Relaxed surfaces of Ti8C4N (R-3m)

Miller indices refer to the conventional cell with roughly a = 6.1 Å, c = 14.7 Å. A slab's termination, or an adsorbate's site, needn't be the most stable one. Unless it was free, the lattice is the bulk crystal's, which may come from another functional.

A (01-12) slab with C2N3Ti20 beyond the crystal's formula (C6N4Ti28), relaxed in r2SCAN:
38
Lattice="6.0352 0 0 0 6.1042 0 0 0 27.6846" pbc="T T F"
N 3.071 3.052 7.438
Ti 1.624 1.597 7.815
Ti 4.528 1.598 7.792
Ti 1.624 4.508 7.815
Ti 4.528 4.506 7.792
Ti 0.058 0 9.578
Ti 3.085 0 9.555
Ti 0.05 3.052 9.578
Ti 3.09 3.052 9.628
N 0.08 0 11.663
C 3.092 0 11.686
Ti 1.609 1.47 11.73
C 3.041 3.052 11.715
Ti 1.609 4.635 11.73
Ti 4.559 1.479 11.752
Ti 4.559 4.625 11.752
Ti 0.02 0 13.815
Ti 3.178 0 13.791
C 4.63 1.526 13.842
C 4.63 4.578 13.842
Ti 0.048 3.052 13.894
Ti 3.205 3.052 13.87
Ti 4.702 1.573 15.932
Ti 4.702 4.531 15.932
C 0.184 0 15.97
Ti 1.617 1.583 15.955
C 0.133 3.052 15.999
N 3.146 3.052 16.021
Ti 1.617 4.522 15.955
Ti 0.135 0 18.057
Ti 3.176 0 18.107
Ti 0.141 3.052 18.129
Ti 3.167 3.052 18.107
Ti 1.601 1.455 19.87
Ti 4.733 1.454 19.892
Ti 1.601 4.649 19.87
Ti 4.733 4.65 19.892
N 0.155 0 20.247

A (01-12) slab with N4Ti24 beyond the crystal's formula (C16N8Ti56), relaxed in r2SCAN:
80
Lattice="6.1042 0 0 0 12.0705 0 0 0 27.6846" pbc="T T F"
N 3.052 3.011 7.386
N 3.052 8.962 7.38
Ti 1.6 10.432 7.579
Ti 4.504 10.432 7.579
Ti 1.579 1.592 7.685
Ti 4.525 1.592 7.685
Ti 1.595 4.446 7.797
Ti 4.51 4.446 7.797
Ti 1.598 7.502 7.758
Ti 4.506 7.502 7.758
Ti 3.052 11.993 9.42
Ti 0 2.972 9.532
Ti 3.052 2.935 9.59
Ti 0 5.993 9.581
Ti 3.052 5.982 9.576
Ti 0 9.05 9.561
Ti 3.052 9.067 9.623
C 1.53 10.529 9.596
C 4.574 10.529 9.596
Ti 0 11.963 9.555
Ti 1.471 10.462 11.643
Ti 4.633 10.462 11.643
Ti 1.486 1.486 11.748
Ti 4.618 1.486 11.748
C 0 2.942 11.667
C 3.052 3.005 11.687
Ti 1.465 4.432 11.71
Ti 4.639 4.432 11.71
N 0 5.956 11.669
C 0 8.978 11.717
C 3.052 8.98 11.73
N 0 12.011 11.67
Ti 1.476 7.49 11.763
Ti 4.628 7.49 11.763
C 1.525 1.406 13.834
C 4.579 1.406 13.834
Ti 0 2.867 13.779
Ti 0 5.999 13.827
Ti 0 8.878 13.815
Ti 0 12.054 13.813
Ti 3.052 2.846 13.858
Ti 3.052 5.978 13.905
C 1.527 7.439 13.851
C 4.577 7.439 13.851
Ti 3.052 8.862 13.872
Ti 3.052 12.038 13.87
Ti 1.576 1.355 15.922
Ti 4.528 1.355 15.922
Ti 1.566 7.359 15.936
Ti 4.538 7.359 15.936
N 3.052 2.889 16.015
Ti 1.587 4.413 15.975
Ti 4.517 4.413 15.975
C 0 5.84 15.997
C 3.052 5.902 16.017
N 3.052 8.904 16.015
Ti 1.581 10.454 16.042
Ti 4.523 10.454 16.042
C 0 11.935 15.955
C 3.052 11.938 15.967
Ti 0 2.863 18.109
Ti 3.052 2.852 18.104
Ti 0 5.91 18.095
Ti 3.052 8.952 18.13
C 1.522 10.386 18.089
C 4.582 10.386 18.089
Ti 0 11.848 18.062
Ti 3.052 11.866 18.124
Ti 3.052 5.873 18.153
Ti 0 8.923 18.265
Ti 1.454 1.343 19.926
Ti 4.65 1.343 19.926
Ti 1.458 4.399 19.887
Ti 4.647 4.399 19.887
Ti 1.473 7.253 19.999
Ti 4.631 7.253 19.999
Ti 1.452 10.483 20.106
Ti 4.652 10.483 20.106
N 0 5.834 20.299
N 0 11.954 20.304

A (01-12) slab with C2N2Ti12 beyond the crystal's formula (C10N4Ti28), relaxed in r2SCAN:
42
Lattice="6.0352 0 0 0 6.1042 0 0 0 27.6846" pbc="T T F"
N 3.051 3.052 7.324
Ti 1.59 1.594 7.555
Ti 4.466 1.573 7.632
Ti 1.59 4.51 7.555
Ti 4.466 4.531 7.632
Ti 0.061 3.052 9.412
Ti 3.002 0 9.544
Ti 0.087 0 9.554
C 1.529 1.53 9.576
Ti 3 3.052 9.589
C 1.529 4.574 9.576
Ti 1.602 1.472 11.625
Ti 1.602 4.632 11.625
N 0.058 0 11.669
C 3.09 0 11.696
C 3.075 3.052 11.714
Ti 4.564 1.487 11.759
Ti 4.564 4.617 11.759
Ti 0.031 0 13.822
Ti 3.178 0 13.801
C 4.63 1.526 13.842
C 4.63 4.578 13.842
Ti 0.047 3.052 13.884
Ti 3.194 3.052 13.863
Ti 4.697 1.565 15.926
Ti 4.697 4.539 15.926
C 0.15 0 15.971
C 0.136 3.052 15.989
N 3.167 3.052 16.016
Ti 1.623 1.58 16.059
Ti 1.623 4.524 16.059
Ti 0.226 0 18.096
C 1.697 1.522 18.108
Ti 0.223 3.052 18.141
Ti 3.139 3.052 18.131
C 1.697 4.582 18.108
Ti 3.165 0 18.273
Ti 1.635 1.458 20.13
Ti 4.794 1.479 20.053
Ti 1.635 4.646 20.13
Ti 4.794 4.625 20.053
N 0.174 0 20.361

A (01-12) slab with NTi4 beyond the crystal's formula (C8N3Ti20), relaxed in r2SCAN:
31
Lattice="6.0352 0 0 0 6.1042 0 0 0 23.3932" pbc="T T F"
C 0.03 3.052 7.304
N 3.054 3.052 7.363
Ti 1.56 1.643 7.498
Ti 1.56 4.462 7.498
Ti 4.543 1.649 7.572
Ti 4.543 4.455 7.572
Ti 2.996 0 9.547
C 1.53 1.524 9.549
Ti 0.07 3.052 9.483
C 1.53 4.58 9.549
Ti 0.096 0 9.608
Ti 2.982 3.052 9.582
Ti 1.611 1.475 11.627
Ti 1.611 4.629 11.627
N 0.069 0 11.697
C 3.087 0 11.697
C 3.087 3.052 11.697
Ti 4.563 1.475 11.766
Ti 4.563 4.629 11.766
Ti 0.043 0 13.785
Ti 3.178 0 13.846
C 4.644 1.524 13.844
Ti 3.192 3.052 13.812
C 4.644 4.58 13.844
Ti 0.068 3.052 13.91
Ti 1.63 1.649 15.822
Ti 1.63 4.455 15.822
Ti 4.613 1.643 15.895
Ti 4.613 4.462 15.895
N 3.12 3.052 16.03
C 0.108 3.052 16.089

A (01-12) slab with C2N3Ti16 beyond the crystal's formula (C22N8Ti56), relaxed in r2SCAN:
86
Lattice="6.0352 0 0 0 12.2083 0 0 0 27.6846" pbc="T T F"
C 0.018 3.053 7.311
N 3.056 9.156 7.32
N 3.044 3.053 7.374
Ti 1.55 1.646 7.503
Ti 1.551 4.46 7.504
Ti 1.598 7.698 7.549
Ti 1.597 10.613 7.548
Ti 4.529 1.648 7.58
Ti 4.528 4.457 7.581
Ti 4.472 7.678 7.628
Ti 4.471 10.633 7.627
Ti 0.074 9.156 9.412
Ti 0.059 3.052 9.488
Ti 2.999 6.11 9.545
Ti 2.999 12.203 9.543
C 1.52 1.526 9.554
Ti 2.972 3.053 9.595
C 1.519 4.579 9.556
Ti 0.089 6.125 9.575
C 1.536 7.634 9.573
Ti 3.005 9.156 9.583
C 1.537 10.678 9.571
Ti 0.09 12.188 9.573
Ti 1.601 1.468 11.627
Ti 1.601 4.635 11.628
Ti 1.605 7.579 11.627
Ti 1.605 10.735 11.625
C 3.088 -0.001 11.69
C 3.075 3.052 11.71
N 0.059 6.107 11.674
C 3.087 6.105 11.693
C 3.082 9.157 11.713
N 0.059 12.206 11.673
Ti 4.559 1.484 11.76
Ti 4.559 4.621 11.764
Ti 4.563 7.592 11.759
Ti 4.563 10.72 11.755
C 4.629 1.525 13.841
C 4.63 4.578 13.842
Ti 0.031 6.106 13.823
Ti 3.178 6.106 13.803
C 4.631 7.632 13.843
C 4.63 10.682 13.842
Ti 0.03 12.207 13.821
Ti 3.178 12.206 13.798
Ti 0.048 3.05 13.882
Ti 3.195 3.05 13.862
Ti 0.048 9.158 13.887
Ti 3.196 9.158 13.863
Ti 4.698 1.564 15.926
Ti 4.702 4.535 15.921
Ti 4.702 7.672 15.924
Ti 4.697 10.645 15.929
C 0.144 0 15.971
N 3.166 3.049 16.01
C 0.139 3.051 15.991
C 0.151 6.104 15.975
C 0.137 9.157 15.994
N 3.167 9.159 16.011
Ti 1.621 1.577 16.058
Ti 1.625 4.521 16.057
Ti 1.625 7.688 16.058
Ti 1.62 10.63 16.059
Ti 0.22 0 18.102
C 1.689 1.522 18.112
Ti 0.226 3.046 18.14
Ti 3.136 3.031 18.109
C 1.706 4.578 18.129
Ti 0.253 6.104 18.09
C 1.706 7.63 18.13
Ti 0.226 9.162 18.142
Ti 3.136 9.177 18.111
C 1.689 10.687 18.113
Ti 3.167 6.104 18.197
Ti 3.152 0 18.273
Ti 1.628 1.458 20.135
Ti 4.789 1.478 20.057
Ti 4.733 4.699 20.104
Ti 4.732 7.508 20.104
Ti 4.79 10.731 20.057
Ti 1.629 10.751 20.136
Ti 1.675 4.697 20.18
Ti 1.675 7.511 20.181
N 0.181 6.104 20.311
N 0.169 0 20.364
C 3.207 6.104 20.373

A (01-12) slab with C2N2Ti8 beyond the crystal's formula (C18N6Ti40), relaxed in r2SCAN:
64
Lattice="8.584 0 0 0.0975 8.5834 0 0 0 23.3932" pbc="T T F"
C 2.197 2.145 7.315
C 6.511 6.411 7.315
C 8.564 0.02 7.355
N 0.07 4.266 7.355
N 4.415 8.562 7.355
Ti 2.141 0.064 7.503
Ti 4.264 2 7.484
Ti 0.127 2.118 7.515
Ti 2.07 4.195 7.55
Ti 6.633 4.342 7.484
Ti 8.593 6.443 7.503
Ti 4.463 6.561 7.55
Ti 6.563 8.481 7.515
Ti 2.23 2.106 9.494
C 4.333 2.134 9.533
C 6.498 4.274 9.533
Ti 6.551 6.378 9.494
Ti 4.262 0.033 9.568
Ti 6.428 2.181 9.559
Ti 4.406 4.226 9.611
Ti 8.6 4.322 9.568
C 0.086 6.419 9.564
Ti 2.198 6.459 9.568
Ti 0.172 8.508 9.591
C 2.261 8.57 9.564
Ti 4.422 2.108 11.622
Ti 6.523 4.186 11.622
Ti 0.179 6.401 11.645
Ti 2.278 8.477 11.645
Ti 6.501 0.008 11.748
C 6.51 2.097 11.69
Ti 8.6 2.083 11.748
C 0.097 4.242 11.697
N 4.389 4.242 11.697
C 2.268 6.388 11.703
N 0.146 8.534 11.697
C 4.438 8.534 11.697
Ti 2.256 4.299 11.771
Ti 4.357 6.376 11.771
Ti 6.581 2.026 13.825
C 0.108 2.065 13.829
Ti 0.179 4.163 13.825
Ti 4.373 4.259 13.783
Ti 2.351 6.304 13.834
Ti 4.517 8.452 13.825
C 6.615 8.498 13.829
Ti 0.12 8.561 13.802
Ti 2.228 2.107 13.899
C 2.281 4.21 13.86
C 4.445 6.351 13.86
Ti 6.549 6.379 13.899
Ti 4.316 1.924 15.843
Ti 6.709 4.289 15.843
Ti 2.216 0.004 15.878
Ti 0.186 2.042 15.89
Ti 2.146 4.143 15.909
Ti 8.652 6.367 15.878
Ti 4.515 6.484 15.909
Ti 6.638 8.421 15.89
N 0.125 4.219 16.038
C 0.215 8.464 16.038
N 4.461 8.506 16.038
C 2.268 2.074 16.078
C 6.581 6.339 16.078

A (01-12) slab with C2NTi4 beyond the crystal's formula (C10N3Ti20), relaxed in r2SCAN:
33
Lattice="6.0352 0 0 0 6.1042 0 0 0 23.3932" pbc="T T F"
C 0.014 3.052 7.347
C 5.994 0 7.361
N 3.051 3.052 7.358
Ti 1.474 1.59 7.501
Ti 4.587 1.601 7.504
Ti 1.474 4.514 7.501
Ti 4.587 4.504 7.504
Ti 0.076 3.052 9.527
Ti 0.098 0 9.574
Ti 2.967 0 9.578
C 1.534 1.528 9.556
Ti 2.97 3.052 9.561
C 1.534 4.577 9.556
Ti 1.607 1.474 11.645
Ti 1.607 4.63 11.645
N 0.069 0 11.697
C 3.087 0 11.697
Ti 4.567 1.474 11.748
C 3.087 3.052 11.697
Ti 4.567 4.63 11.748
Ti 0.041 0 13.819
Ti 3.207 0 13.815
C 4.64 1.528 13.837
Ti 3.204 3.052 13.832
C 4.64 4.577 13.837
Ti 0.062 3.052 13.866
Ti 1.587 1.601 15.89
Ti 4.7 1.59 15.892
Ti 1.587 4.504 15.89
Ti 4.7 4.514 15.892
C 0.18 0 16.032
C 0.125 3.052 16.046
N 3.123 3.052 16.035
